Relaxed structures: Fm-3m CoO(100) on Fd-3m CoCr2O4(100)

2 cells of CoO(100) on 1 of CoCr2O4(100), with [011] along [011]; the film is strained by −1.5% and −1.6% in the plane and +1.2% along its normal. The learned potential PET-MAD placed the film on the substrate, for up to three pairs of terminations. DFT then relaxed up to 6 Å on each side of the interface, with the rest of the substrate held and the rest of the film rigid, and the same atoms of each slab alone.

The interface (53 Co, 18 Cr and 80 O atoms), relaxed in r2SCAN+rVV10:
151
Lattice="5.8707 0 0 0 5.8707 0 0 0 56" pbc="T T F"
O 4.358 5.596 6.839
O 1.274 0.943 6.862
Cr 2.889 0.494 7.205
Co 5.846 0.055 7.897
O 2.992 1.593 8.953
O 2.875 4.175 9.004
Cr 1.483 2.883 9.149
O 0.007 4.242 9.13
O 5.824 1.663 9.212
Cr 4.352 2.994 9.203
Co 2.94 5.802 10.136
O 1.328 2.924 11.112
O 4.535 2.963 11.137
Cr 5.854 1.473 11.19
Cr 0.02 4.411 11.171
O 1.333 0.003 11.268
O 4.54 5.866 11.272
Co 2.923 2.937 12.247
O 0 1.339 13.173
O 0 4.532 13.173
Cr 1.468 0 13.264
Cr 4.403 0 13.264
O 2.935 1.339 13.355
O 2.935 4.532 13.355
Co 0 2.935 14.302
O 1.596 0 15.249
O 4.275 0 15.249
Cr 2.935 1.468 15.339
Cr 2.935 4.403 15.339
O 1.596 2.935 15.43
O 4.275 2.935 15.43
Co 0 0 16.377
O 2.935 1.596 17.324
O 2.935 4.275 17.324
Cr 1.468 2.935 17.415
Cr 4.403 2.935 17.415
O 0 1.596 17.506
O 0 4.275 17.506
Co 2.935 0 18.453
O 1.339 2.935 19.4
O 4.532 2.935 19.4
Cr 0 1.468 19.491
Cr 0 4.403 19.491
O 1.339 0 19.582
O 4.532 0 19.582
Co 2.937 2.939 20.53
O 0.015 1.337 21.473
O 0.016 4.53 21.473
Cr 1.477 5.868 21.565
Cr 4.427 5.867 21.578
O 2.959 1.333 21.658
O 2.956 4.538 21.656
Co 0.059 2.934 22.665
O 1.641 0.003 23.544
O 4.27 0 23.537
Cr 2.944 1.506 23.588
O 1.7 2.929 23.638
Cr 2.947 4.366 23.612
O 4.308 2.933 23.803
Co 0.034 0.01 24.639
Cr 4.815 2.952 25.744
O 5.731 1.43 25.826
O 5.787 4.418 25.815
O 4.519 2.931 27.707
Co 0.251 1.424 27.788
Co 0.247 4.481 27.769
Co 3.111 4.386 27.926
O 1.741 0.009 27.995
Co 3.138 1.417 27.955
O 1.667 2.946 27.965
O 4.589 5.844 28.027
O 0.224 1.48 30.03
Co 4.658 2.948 30.034
Co 1.689 2.95 30.039
O 0.225 4.394 30.046
Co 1.699 0.01 30.066
Co 4.646 0.006 30.063
O 3.188 1.514 30.082
O 3.184 4.4 30.087
O 1.701 0.019 32.196
O 4.639 0.018 32.205
Co 0.232 1.488 32.185
Co 3.174 1.492 32.197
O 1.699 2.949 32.203
O 4.643 2.952 32.22
Co 0.235 4.419 32.191
Co 3.171 4.418 32.199
Co 1.702 0.029 34.339
Co 4.638 0.029 34.339
O 0.235 1.496 34.339
O 3.17 1.496 34.339
Co 1.702 2.964 34.339
Co 4.638 2.964 34.339
O 0.235 4.432 34.339
O 3.17 4.432 34.339
O 1.702 0.033 36.471
O 4.638 0.033 36.471
Co 0.235 1.5 36.471
Co 3.17 1.5 36.471
O 1.702 2.968 36.471
O 4.638 2.968 36.471
Co 0.235 4.436 36.471
Co 3.17 4.436 36.471
Co 1.702 0.036 38.603
Co 4.638 0.036 38.603
O 0.235 1.504 38.603
O 3.17 1.504 38.603
Co 1.702 2.972 38.603
Co 4.638 2.972 38.603
O 0.235 4.439 38.603
O 3.17 4.439 38.603
O 1.702 0.04 40.735
O 4.638 0.04 40.735
Co 0.235 1.508 40.735
Co 3.17 1.508 40.735
O 1.702 2.975 40.735
O 4.638 2.975 40.735
Co 0.235 4.443 40.735
Co 3.17 4.443 40.735
Co 1.702 0.044 42.867
Co 4.638 0.044 42.867
O 0.235 1.511 42.867
O 3.17 1.511 42.867
Co 1.702 2.979 42.867
Co 4.638 2.979 42.867
O 0.235 4.447 42.867
O 3.17 4.447 42.867
O 1.701 0.043 44.959
O 4.636 0.043 44.959
Co 0.233 1.511 44.977
Co 3.169 1.511 44.977
O 1.701 2.979 44.959
O 4.636 2.979 44.959
Co 0.233 4.446 44.977
Co 3.169 4.446 44.977
Co 1.7 0.043 47.08
Co 4.635 0.043 47.08
O 0.232 1.511 47.06
O 3.168 1.511 47.06
Co 1.7 2.979 47.08
Co 4.635 2.979 47.08
O 0.233 4.446 47.061
O 3.168 4.446 47.061
O 1.7 0.043 49.191
O 4.635 0.043 49.191
Co 0.232 1.511 49.177
Co 3.167 1.511 49.177
O 1.7 2.978 49.191
O 4.635 2.978 49.191
Co 0.232 4.446 49.177
Co 3.167 4.446 49.177

The strained slab of Fm-3m CoO(100) alone (44 Co and 44 O atoms), relaxed in r2SCAN+rVV10:
88
Lattice="5.8707 0 0 0 5.8707 0 0 0 34.56" pbc="T T F"
O 1.691 2.928 6.635
O 4.627 2.928 6.635
O 1.691 5.863 6.635
O 4.626 5.863 6.635
Co 0.224 1.444 6.653
Co 3.159 1.444 6.653
Co 0.223 4.38 6.653
Co 3.159 4.379 6.653
Co 1.692 0.012 8.758
Co 4.627 0.011 8.759
O 0.224 1.481 8.776
O 3.16 1.481 8.775
Co 1.692 2.947 8.758
Co 4.627 2.947 8.759
O 0.224 4.417 8.776
O 3.159 4.417 8.775
O 1.693 0.008 10.896
O 4.628 0.008 10.896
Co 0.225 1.476 10.893
Co 3.16 1.476 10.893
O 1.693 2.943 10.896
O 4.628 2.943 10.896
Co 0.225 4.411 10.893
Co 3.16 4.411 10.893
Co 1.694 0.005 13.016
Co 4.629 0.005 13.016
O 0.226 1.473 13.016
O 3.162 1.473 13.016
Co 1.694 2.941 13.016
Co 4.629 2.941 13.016
O 0.226 4.409 13.016
O 3.162 4.409 13.016
O 1.694 0.009 15.148
O 4.629 0.009 15.148
Co 0.226 1.477 15.148
Co 3.162 1.477 15.148
O 1.694 2.945 15.148
O 4.629 2.945 15.148
Co 0.226 4.412 15.148
Co 3.162 4.412 15.148
Co 1.694 0.013 17.28
Co 4.629 0.013 17.28
O 0.226 1.481 17.28
O 3.162 1.481 17.28
Co 1.694 2.948 17.28
Co 4.629 2.948 17.28
O 0.226 4.416 17.28
O 3.162 4.416 17.28
O 1.694 0.017 19.412
O 4.629 0.017 19.412
Co 0.226 1.484 19.412
Co 3.162 1.484 19.412
O 1.694 2.952 19.412
O 4.629 2.952 19.412
Co 0.226 4.42 19.412
Co 3.162 4.42 19.412
Co 1.694 0.02 21.544
Co 4.629 0.02 21.544
O 0.226 1.488 21.544
O 3.162 1.488 21.544
Co 1.694 2.956 21.544
Co 4.629 2.956 21.544
O 0.226 4.423 21.544
O 3.162 4.423 21.544
O 1.692 0.02 23.637
O 4.628 0.02 23.637
O 1.693 2.955 23.636
O 4.628 2.955 23.636
Co 0.225 1.488 23.654
Co 3.16 1.488 23.654
Co 0.225 4.423 23.654
Co 3.16 4.423 23.654
O 0.224 1.488 25.737
O 3.159 1.488 25.737
O 0.224 4.423 25.738
O 3.159 4.423 25.738
Co 1.691 0.02 25.757
Co 4.627 0.02 25.757
Co 1.691 2.955 25.757
Co 4.627 2.955 25.757
O 1.691 0.02 27.868
O 4.627 0.02 27.868
Co 0.223 1.487 27.854
Co 3.159 1.487 27.854
O 1.691 2.955 27.869
O 4.627 2.955 27.869
Co 0.223 4.423 27.855
Co 3.159 4.423 27.855

The interface (53 Co, 18 Cr and 80 O atoms), relaxed in r2SCAN+rVV10:
151
Lattice="5.8707 0 0 0 5.8707 0 0 0 56" pbc="T T F"
O 4.264 0.396 6.744
O 1.461 2.316 7.131
Cr 2.861 1.28 7.214
Co 5.339 0.039 8.214
Cr 1.395 2.934 8.935
O 2.974 1.539 9.148
O 2.88 4.177 9.065
O 5.774 4.269 9.158
O 5.75 1.637 9.295
Cr 4.267 2.959 9.383
Co 2.92 5.746 10.223
O 1.301 2.946 11.103
Cr 0.012 1.48 11.258
O 4.528 2.964 11.262
Cr 0.025 4.402 11.26
O 1.327 5.868 11.346
O 4.547 5.855 11.345
Co 2.854 2.935 12.297
O 0 1.339 13.245
O 0 4.532 13.245
Cr 1.468 0 13.336
Cr 4.403 0 13.336
O 2.935 1.339 13.427
O 2.935 4.532 13.427
Co 0 2.935 14.374
O 1.596 0 15.321
O 4.275 0 15.321
Cr 2.935 1.468 15.411
Cr 2.935 4.403 15.411
O 1.596 2.935 15.502
O 4.275 2.935 15.502
Co 0 0 16.449
O 2.935 1.596 17.396
O 2.935 4.275 17.396
Cr 1.468 2.935 17.487
Cr 4.403 2.935 17.487
O 0 1.596 17.578
O 0 4.275 17.578
Co 2.935 0 18.525
O 1.339 2.935 19.472
O 4.532 2.935 19.472
Cr 0 1.468 19.563
Cr 0 4.403 19.563
O 1.339 0 19.653
O 4.532 0 19.653
Co 2.935 2.897 20.612
O 0.007 1.331 21.544
O 0.009 4.532 21.545
Cr 1.474 0.006 21.635
Cr 4.413 0.007 21.641
O 2.948 4.533 21.712
O 2.945 1.32 21.768
Co 0.052 2.917 22.728
Cr 2.925 4.313 23.612
O 1.619 5.829 23.635
O 4.275 5.831 23.614
O 1.687 2.905 23.694
Cr 2.928 1.448 23.819
O 4.29 2.924 23.827
Co 0.003 5.431 24.567
O 3.197 1.527 25.706
Cr 4.559 2.817 25.797
O 5.779 4.239 25.898
Co 2.911 1.2 27.576
O 4.437 2.773 27.786
Co 0.062 4.338 27.866
Co 0.035 1.335 27.994
O 1.525 2.76 28.018
Co 2.906 4.225 28.007
O 4.408 5.745 28.053
O 1.526 5.75 28.051
O 0.044 1.326 30.12
Co 1.535 2.79 30.099
Co 4.462 2.785 30.092
O 0.056 4.246 30.074
O 3.021 4.256 30.134
Co 1.544 5.748 30.11
Co 4.445 5.75 30.092
O 3 1.352 30.177
Co 0.056 1.34 32.249
Co 2.998 1.343 32.25
Co 0.058 4.275 32.23
O 1.52 2.809 32.261
O 4.469 2.811 32.276
Co 2.997 4.274 32.253
O 1.522 5.736 32.254
O 4.468 5.736 32.262
O 0.06 1.349 34.393
O 2.995 1.349 34.393
Co 1.527 2.817 34.393
Co 4.463 2.817 34.393
O 0.06 4.284 34.393
O 2.995 4.284 34.393
Co 1.527 5.752 34.393
Co 4.463 5.752 34.393
Co 0.06 1.353 36.525
Co 2.995 1.353 36.525
O 1.527 2.82 36.525
O 4.463 2.82 36.525
Co 0.06 4.288 36.525
Co 2.995 4.288 36.525
O 1.527 5.756 36.525
O 4.463 5.756 36.525
O 0.06 1.356 38.657
O 2.995 1.356 38.657
Co 1.527 2.824 38.657
Co 4.463 2.824 38.657
O 0.06 4.292 38.657
O 2.995 4.292 38.657
Co 1.527 5.759 38.657
Co 4.463 5.759 38.657
Co 0.06 1.36 40.789
Co 2.995 1.36 40.789
O 1.527 2.828 40.789
O 4.463 2.828 40.789
Co 0.06 4.295 40.789
Co 2.995 4.295 40.789
O 1.527 5.763 40.789
O 4.463 5.763 40.789
O 0.06 1.364 42.921
O 2.995 1.364 42.921
Co 1.527 2.832 42.921
Co 4.463 2.832 42.921
O 0.06 4.299 42.921
O 2.995 4.299 42.921
Co 1.527 5.767 42.921
Co 4.463 5.767 42.921
Co 0.058 1.363 45.031
Co 2.994 1.363 45.031
O 1.526 2.831 45.013
O 4.461 2.831 45.013
Co 0.058 4.299 45.031
Co 2.994 4.299 45.031
O 1.526 5.766 45.013
O 4.462 5.766 45.013
O 0.058 1.363 47.115
O 2.993 1.363 47.115
Co 1.525 2.831 47.134
Co 4.46 2.831 47.134
O 0.057 4.298 47.114
O 2.993 4.298 47.114
Co 1.525 5.766 47.134
Co 4.46 5.766 47.134
Co 0.057 1.363 49.231
Co 2.992 1.363 49.231
O 1.525 2.831 49.245
O 4.46 2.831 49.245
Co 0.057 4.298 49.231
Co 2.992 4.298 49.231
O 1.525 5.766 49.245
O 4.46 5.766 49.245
